Relaxed point defects in Ba4Al6TeO12 (I-43m)

Each is one defect in a periodic cell, named by the atoms that it adds and removes. Nearby atoms may have rearranged, and its site needn't be the most stable one. Unless it was free, the lattice is the bulk crystal's, which may come from another functional.

N in place of one O atom (Al18Ba12NO35Te3, charge +1), loosely relaxed in r2SCAN:
69
Lattice="0 -9.608 0 0 0 9.608 -14.412 -4.804 4.804" pbc="T T T"
O -1.494 -4.628 1.473
Ba -2.026 -1.997 2.017
Al -4.805 -9.605 2.406
Al -0.015 -4.778 2.392
Ba -2.803 -6.818 2.763
Ba -6.868 -2.747 2.75
O -6.284 -9.746 3.331
O -3.315 -9.464 3.31
O -9.711 -6.313 3.331
O -0.202 -6.251 3.305
O -9.479 -3.344 3.351
O -11.105 -11.108 4.704
O -8.112 -8.135 4.671
O -1.467 -1.447 4.663
Al -9.617 -12.02 4.826
Al -12.016 -9.619 4.822
Al -7.205 -9.618 4.813
Al -2.406 -9.585 4.801
Al -9.597 -7.228 4.814
Al -0.045 -7.144 4.8
Te -4.818 -4.764 4.802
O -8.134 -11.095 4.947
O -1.529 -8.077 4.938
O -11.082 -8.145 4.954
O -12.931 -9.755 6.307
O -3.334 -9.733 6.279
O -6.296 -9.473 6.298
O -9.444 -6.308 6.291
O -9.75 -3.327 6.312
O -0.138 -3.294 6.296
Ba -12.414 -12.418 6.85
Ba -6.826 -6.835 6.825
Ba -2.768 -2.738 6.839
Al -4.811 -9.602 7.208
Al -9.588 -4.823 7.203
Al -0.017 -4.773 7.224
Ba -2.082 -7.514 7.54
Ba -7.569 -11.65 7.571
Ba -11.612 -7.618 7.593
O -4.948 -11.081 8.129
O -14.283 -8.099 8.115
O -4.678 -8.116 8.123
O -11.059 -5.012 8.117
O -1.509 -4.903 8.126
O -8.106 -4.67 8.122
N -12.926 -12.925 9.487
O -6.302 -6.3 9.469
O -3.321 -3.289 9.469
Al -14.408 -7.191 9.608
Al -4.812 -7.203 9.61
Al -11.953 -4.849 9.608
Al -7.202 -4.808 9.613
Al -2.421 -4.779 9.609
Al -4.811 -2.391 9.611
Te -9.648 -9.707 9.694
O -12.892 -6.329 9.742
O -3.345 -6.26 9.747
O -6.286 -3.322 9.744
O -4.679 -11.088 11.097
O -14.344 -11.048 11.099
O -4.947 -8.125 11.09
O -8.108 -4.941 11.105
O -11.055 -4.736 11.104
Ba -11.733 -11.734 11.742
Ba -7.559 -7.569 11.664
Al -9.586 -4.823 12.034
Ba -12.324 -6.887 12.349
O -12.948 -9.481 12.955
Te -14.399 -14.368 14.298

N in place of one O atom (Al18Ba12NO35Te3, atomic moments summing to 0.6 μB), loosely relaxed in r2SCAN:
69
Lattice="0 -9.608 0 0 0 9.608 -14.412 -4.804 4.804" pbc="T T T"
O -1.499 -4.63 1.476
Ba -2 -1.985 2.01
Al -4.802 -9.606 2.4
Al -0.018 -4.789 2.387
Ba -2.827 -6.791 2.794
Ba -6.823 -2.777 2.777
O -6.28 -9.753 3.322
O -3.321 -9.459 3.318
O -9.743 -6.287 3.331
O -0.193 -6.268 3.301
O -9.471 -3.317 3.322
O -11.097 -11.096 4.675
O -8.118 -8.131 4.655
O -1.443 -1.438 4.659
Al -9.609 -12.012 4.807
Al -12.015 -9.609 4.804
Al -7.201 -9.61 4.802
Al -2.404 -9.588 4.803
Al -9.6 -7.216 4.804
Al -0.07 -7.151 4.799
Te -4.839 -4.768 4.819
O -8.134 -11.084 4.947
O -11.079 -8.14 4.95
O -1.554 -8.066 4.956
O -12.946 -9.759 6.277
O -3.323 -9.756 6.284
O -6.279 -9.463 6.279
O -9.447 -6.299 6.283
O -9.757 -3.333 6.282
O -0.148 -3.321 6.285
Ba -12.388 -12.386 6.816
Ba -6.814 -6.821 6.82
Ba -2.778 -2.772 6.818
Al -4.802 -9.605 7.204
Al -9.6 -4.817 7.195
Al -0.003 -4.795 7.215
Ba -7.58 -11.635 7.582
Ba -11.608 -7.629 7.601
Ba -2.014 -7.587 7.605
O -4.951 -11.082 8.128
O -14.272 -8.121 8.121
O -4.661 -8.123 8.125
O -11.081 -4.996 8.104
O -1.481 -4.937 8.136
O -8.126 -4.661 8.125
N -12.905 -12.901 9.476
O -6.288 -6.282 9.464
O -3.324 -3.307 9.453
Te -9.535 -9.6 9.612
Al -14.398 -7.204 9.607
Al -4.809 -7.202 9.605
Al -11.961 -4.87 9.603
Al -7.208 -4.802 9.607
Al -2.413 -4.79 9.606
Al -4.806 -2.396 9.606
O -6.283 -3.324 9.75
O -12.879 -6.352 9.761
O -3.336 -6.27 9.752
O -14.291 -11.082 11.103
O -4.661 -11.085 11.087
O -4.948 -8.124 11.087
O -8.129 -4.943 11.089
O -11.084 -4.681 11.102
Ba -11.593 -11.592 11.603
Ba -7.588 -7.585 11.626
Al -9.603 -4.806 12.02
Ba -12.399 -6.809 12.41
O -12.922 -9.464 12.924
Te -14.405 -14.401 14.395

N in place of one O atom (Al36Ba24NO71Te6, charge -1), relaxed in r2SCAN:
138
Lattice="-9.608 0 9.608 -9.608 0 -9.608 -4.804 -14.412 -4.804" pbc="T T T"
Ba -12.44 -12.437 -12.319
Ba -11.647 -7.594 -11.632
O -14.677 -11.048 -11.096
O -11.09 -4.944 -11.085
N -12.882 -12.873 -9.779
Al -16.812 -14.393 -9.616
Al -12.012 -14.41 -9.626
Al -14.422 -12.007 -9.625
Al -12.012 -4.81 -9.605
O -15.971 -12.874 -9.466
O -12.942 -6.284 -9.469
O -11.054 -14.361 -8.133
O -14.372 -11.048 -8.132
O -14.572 -8.095 -8.118
O -8.133 -4.949 -8.132
O -11.095 -4.667 -8.126
Ba -11.679 -11.67 -7.717
Ba -11.61 -2.004 -7.595
Al -14.438 -9.587 -7.207
Al -9.613 -4.802 -7.211
Ba -16.417 -12.38 -6.84
Ba -6.84 -12.39 -6.833
Ba -12.404 -6.825 -6.826
Ba -6.794 -2.804 -6.789
O -19.082 -12.941 -6.283
O -9.459 -12.941 -6.297
O -15.913 -9.711 -6.268
O -6.298 -9.747 -6.294
O -12.95 -9.448 -6.297
O -9.76 -6.282 -6.29
O -9.478 -3.321 -6.295
O -20.687 -11.078 -4.96
O -8.138 -8.119 -4.964
O -11.069 -1.458 -4.95
O -11.116 -11.107 -4.935
O -17.758 -8.127 -4.931
Al -19.227 -12.022 -4.797
Al -9.627 -12.013 -4.825
Al -16.836 -9.607 -4.793
Al -12.022 -9.62 -4.828
Al -7.225 -9.603 -4.816
Al -9.619 -7.208 -4.815
Te -14.432 -4.818 -4.784
Al -9.592 -2.394 -4.812
O -17.747 -11.092 -4.655
O -8.152 -11.078 -4.671
O -11.096 -8.136 -4.676
O -8.075 -1.548 -4.665
O -19.353 -12.949 -3.319
O -9.761 -12.948 -3.346
O -12.95 -9.743 -3.343
O -3.344 -9.743 -3.317
O -15.911 -9.469 -3.315
O -6.305 -9.423 -3.345
O -19.092 -6.283 -3.325
O -9.474 -6.284 -3.335
O -9.766 -3.326 -3.337
O -12.936 -0.158 -3.333
Ba -12.397 -12.395 -2.805
Ba -16.461 -6.846 -2.766
Ba -6.819 -6.807 -2.806
Ba -12.384 -2.778 -2.801
Ba -2.773 -2.776 -2.769
Al -14.422 -9.612 -2.409
Al -4.835 -9.598 -2.408
Al -19.22 -4.808 -2.398
Al -9.609 -4.801 -2.414
Al -14.409 -0.005 -2.406
Al -4.789 -0.015 -2.405
Ba -17.214 -11.636 -2.019
Ba -7.625 -11.597 -1.993
Ba -11.646 -7.583 -2.047
Ba -17.19 -2.029 -2.025
Ba -7.574 -1.995 -2.046
O -17.715 -14.286 -1.494
O -8.128 -14.28 -1.494
O -14.553 -11.094 -1.49
O -14.28 -8.131 -1.486
O -4.679 -8.107 -1.493
O -11.084 -4.956 -1.487
O -17.737 -4.673 -1.48
O -8.127 -4.659 -1.498
O -14.554 -1.494 -1.494
O -4.911 -1.492 -1.47
O -6.302 -6.284 -0.153
O -12.928 -3.338 -0.164
O -12.932 -12.935 -0.145
O -15.889 -6.283 -0.138
O -3.322 -3.333 -0.132
Al -14.412 -12.012 -0.007
Te -9.677 -9.569 0.025
Te -19.16 -9.54 -0.024
Al -14.413 -7.211 -0.004
Al -4.819 -7.199 -0.005
Al -16.814 -4.804 0.001
Al -12.006 -4.813 -0.009
Al -7.217 -4.8 -0.012
Al -14.405 -2.413 -0.013
Al -4.8 -2.412 0.006
Te -9.616 -0.016 0.01
O -15.89 -12.936 0.131
O -12.933 -6.29 0.133
O -15.888 -3.328 0.134
O -6.285 -3.328 0.141
O -11.089 -14.279 1.477
O -14.275 -11.088 1.472
O -14.547 -8.132 1.477
O -8.136 -4.945 1.471
O -11.093 -4.672 1.476
O -14.228 -1.496 1.459
O -4.666 -1.497 1.49
Ba -11.643 -11.644 2.043
Ba -17.192 -7.578 2.02
Ba -7.6 -7.59 2.023
Ba -11.624 -2.026 2.013
Al -14.421 -9.614 2.4
Al -9.613 -4.809 2.398
Al -14.401 -0.025 2.395
Al -4.804 -0.004 2.393
Ba -12.384 -6.851 2.769
Ba -6.82 -2.789 2.781
O -12.947 -9.477 3.331
O -9.756 -6.288 3.323
O -9.465 -3.332 3.323
O -15.848 -0.256 3.321
O -6.285 -0.143 3.318
O -11.085 -1.493 4.659
Al -12.024 -9.621 4.815
Al -9.628 -7.208 4.807
Te -14.355 -4.835 4.809
Al -9.604 -2.409 4.802
Al -12.002 -0.009 4.798
Al -7.205 0 4.799
O -11.109 -8.127 4.941
O -8.125 -1.484 4.938
O -9.74 -3.331 6.282
O -12.907 -0.149 6.287
Te -9.633 -0.036 9.534
